Relaxed surfaces of MgGeP2 (I-42d)

Miller indices refer to the conventional cell with roughly a = 5.8 Å, c = 10.6 Å. A slab's termination, or an adsorbate's site, needn't be the most stable one. Unless it was free, the lattice is the bulk crystal's, which may come from another functional.

A (110) slab (6 Ge, 6 Mg and 12 P atoms), relaxed in r2SCAN:
24
Lattice="6.6913 0 0 -1.7222 6.4658 0 0 0 24.7615" pbc="T T F"
P 2.702 5.787 6.893
P -0.005 2.326 7.308
Mg 2.338 3.387 7.607
Ge 6.312 0.07 7.71
P -0.627 5.532 9.145
Mg 1.75 6.442 9.193
Ge -0.789 3.198 9.313
P 3.69 2.478 9.518
P 0.338 2.488 11.248
Ge 2.556 3.203 11.421
P 2.665 5.534 11.417
Mg -1.627 6.426 11.351
P 3.526 2.301 13.344
Ge 1.695 6.436 13.341
Mg -0.766 3.194 13.41
P -0.523 5.721 13.513
P 2.829 5.711 15.244
Ge -1.65 6.431 15.448
P 0.234 2.3 15.616
Mg 2.611 3.209 15.568
Ge 5.451 3.303 17.052
Mg 3.199 0.154 17.154
P -0.866 5.559 17.453
P 3.563 2.554 17.869

A (102) slab (12 Ge, 12 Mg and 24 P atoms), relaxed in r2SCAN:
48
Lattice="5.7662 0 0 0 15.6713 0 0 0 24.3183" pbc="T T F"
P 4.34 2.154 6.903
P 3.99 13.668 7.026
P 4.566 5.843 7.075
P 4.239 9.531 7.326
Mg 5.467 11.763 7.616
Mg 5.444 15.61 7.565
Ge 5.45 3.825 7.756
Ge 5.51 7.736 7.899
Mg 3 1.791 9.077
Mg 2.97 5.688 9.116
Ge 3.032 13.548 9.077
P 1.557 7.768 9.227
Ge 2.914 9.693 9.247
P 1.653 11.626 9.223
P 1.372 3.759 9.31
P 1.55 15.376 9.282
P 4.387 13.518 11.02
P 4.582 1.614 11.108
Ge 0.101 15.318 11.134
P 4.402 5.401 11.228
P 4.204 9.486 11.193
Mg 0.088 11.445 11.233
Ge 0.085 3.566 11.257
Mg 0.044 7.516 11.31
Mg 2.927 1.465 13.009
P 1.519 3.58 13.091
Ge 2.968 5.415 13.061
Mg 2.971 13.207 13.085
P 1.321 15.166 13.125
P 1.699 7.367 13.21
Ge 2.984 9.334 13.184
P 1.504 11.134 13.299
P 4.256 5.222 15.008
P 4.433 9.276 15.036
P 4.44 1.213 15.091
P 4.537 13.026 15.095
Ge 0.031 14.959 15.071
Mg 0.087 3.293 15.203
Mg 0.117 7.189 15.242
Ge 0.149 11.104 15.241
Ge 2.627 1.245 16.419
Ge 2.567 5.156 16.562
Mg 2.584 12.889 16.702
Mg 2.561 9.042 16.753
P 1.356 15.121 16.992
P 1.683 3.137 17.243
P 1.107 10.984 17.293
P 1.457 6.826 17.415

A (001) slab (12 Ge, 12 Mg and 24 P atoms), relaxed in r2SCAN:
48
Lattice="5.7662 0 0 0 11.5325 0 0 0 30.2365" pbc="T T F"
P 3.814 2.292 7.071
P 2.015 3.592 7.115
Ge 0.02 2.921 8.433
Mg 3.146 0.425 8.572
Mg 2.715 5.512 8.568
Ge 5.037 8.028 8.759
P 4.561 10.096 9.64
P 1.194 1.393 9.81
P 4.598 4.4 9.841
P 1.252 7.25 9.775
Mg 2.9 2.889 11.052
Mg 2.883 8.676 11.089
Ge 0.076 5.782 11.187
Ge 0.028 11.466 11.151
P 4.327 1.237 12.421
P 1.504 4.493 12.48
P 4.366 7.077 12.461
P 1.472 10.221 12.493
Mg 0.022 2.855 13.742
Ge 2.904 0 13.8
Ge 2.946 5.771 13.787
Mg 0.032 8.646 13.842
P 1.625 1.442 15.118
P 4.196 4.3 15.097
P 1.68 7.208 15.118
P 4.196 10.115 15.14
Ge 2.904 2.884 16.437
Mg 0.032 5.769 16.395
Ge 2.946 8.645 16.449
Mg 0.022 0.028 16.494
P 1.472 4.194 17.744
P 4.327 1.646 17.816
P 4.366 7.339 17.776
P 1.504 9.922 17.756
Ge 0.076 8.633 19.049
Ge 0.028 2.95 19.085
Mg 2.883 5.74 19.148
Mg 2.9 11.527 19.184
P 1.194 1.491 20.427
P 4.598 10.015 20.395
P 1.252 7.166 20.461
P 4.561 4.32 20.596
Ge 5.037 6.388 21.478
Mg 3.146 2.458 21.665
Mg 2.715 8.903 21.668
Ge 0.02 11.495 21.803
P 2.015 10.823 23.121
P 3.814 0.592 23.166

A (103) slab (16 Ge, 16 Mg and 32 P atoms), relaxed in r2SCAN with the first 26 atoms held:
64
Lattice="5.7662 0 0 0 20.2938 0 0 0 26.3799" pbc="T T F"
P 1.442 4.863 11.02
P 4.325 15.01 11.02
Mg 2.883 6.935 11.306
Mg 0 17.082 11.306
P 1.266 8.858 11.682
P 4.149 19.004 11.682
Mg 0 0.633 12.059
Mg 2.883 10.78 12.059
P 4.325 2.705 12.344
P 1.442 12.852 12.344
Ge 0 4.478 12.813
Ge 2.883 14.624 12.813
P 4.5 6.4 13.19
P 1.617 16.547 13.19
Ge 0 8.322 13.567
Ge 2.883 18.469 13.567
P 4.325 10.095 14.035
P 1.442 20.242 14.035
Mg 2.883 2.02 14.321
Mg 0 12.167 14.321
P 1.266 3.942 14.697
P 4.149 14.089 14.697
Mg 2.883 5.865 15.074
Mg 0 16.012 15.074
P 1.442 7.937 15.359
P 4.325 18.083 15.359
P 2.363 5.275 7.504
P 1.457 9.372 7.859
P 4.204 19.896 7.952
Ge 2.751 7.473 8.197
P 1.092 13.668 8.422
Ge 5.091 17.789 8.363
Mg 5.315 1.722 8.553
P 3.849 3.966 8.558
Mg 2.551 11.63 8.55
Mg 0.171 5.371 8.94
Mg 2.656 15.471 9.165
P 1.441 17.744 9.23
P 4.6 7.458 9.439
Ge 0.057 9.396 9.769
Ge 2.806 19.588 9.763
P 1.545 1.265 10.115
P 4.519 11.292 10.112
Ge 0.088 13.247 10.433
Ge 2.874 3.151 10.57
Ge 5.758 19.796 15.81
Ge 2.971 9.7 15.947
P 4.428 1.388 16.265
P 1.635 11.655 16.268
Ge 5.689 3.358 16.617
Ge 2.94 13.551 16.611
P 1.717 15.489 16.941
P 4.324 5.202 17.15
Mg 5.539 7.476 17.215
Mg 3.054 17.576 17.44
Mg 2.432 0.931 17.827
Mg 5.434 11.317 17.83
P 0.966 18.981 17.822
Ge 2.208 5.158 18.017
P 3.976 9.278 17.958
Ge 5.634 15.473 18.183
P 1.321 3.051 18.428
P 4.34 13.574 18.521
P 5.246 17.672 18.875

A (116) slab (14 Ge, 14 Mg and 28 P atoms), relaxed in r2SCAN with the first 24 atoms held:
56
Lattice="8.1547 0 0 0 13.3331 0 0 0 24.5097" pbc="T T F"
Mg 0 4.222 10.405
Ge 4.077 4.222 10.405
Mg 2.039 10.889 10.405
Ge 6.116 10.889 10.405
P 1.915 0.068 10.761
P 0.124 6.734 10.761
P 3.953 6.507 10.86
P 6.24 13.173 10.86
Ge 0 0.482 12.027
Mg 4.077 0.482 12.027
Ge 2.039 7.148 12.027
Mg 6.116 7.148 12.027
P 4.201 2.994 12.384
P 5.992 9.66 12.384
P 8.031 2.766 12.482
P 2.163 9.433 12.482
Mg 2.039 3.408 13.65
Ge 6.116 3.408 13.65
Mg 0 10.074 13.65
Ge 4.077 10.074 13.65
P 1.915 5.92 14.006
P 0.124 12.586 14.006
P 6.24 5.692 14.105
P 3.953 12.358 14.105
P 0.181 1.077 7.26
P 1.858 7.743 7.26
P 3.91 0.758 7.468
P 6.284 7.424 7.468
Mg 2.486 5.391 7.567
Ge 5.255 5.48 7.622
Ge 4.938 12.147 7.622
Mg 7.708 12.058 7.567
Mg 6.216 1.394 8.613
Mg 3.978 8.06 8.613
Ge 1.941 1.203 8.683
Ge 0.097 7.87 8.683
P 2.151 3.522 9.247
P 5.999 3.892 9.175
P 8.042 10.188 9.247
P 4.195 10.558 9.175
Ge 0.068 6.168 15.303
Mg 4.071 6.37 15.299
Ge 1.97 12.834 15.303
Mg 6.123 13.037 15.299
P 5.822 2.261 15.74
P 4.372 8.928 15.74
P 1.94 1.8 15.758
P 0.099 8.467 15.758
Ge 3.707 3.016 16.39
Ge 6.486 9.683 16.39
Mg 8.069 2.985 16.662
Mg 2.124 9.651 16.662
P 3.062 5.001 17.275
P 7.131 11.668 17.275
P 0.861 5.173 17.352
P 1.177 11.84 17.352
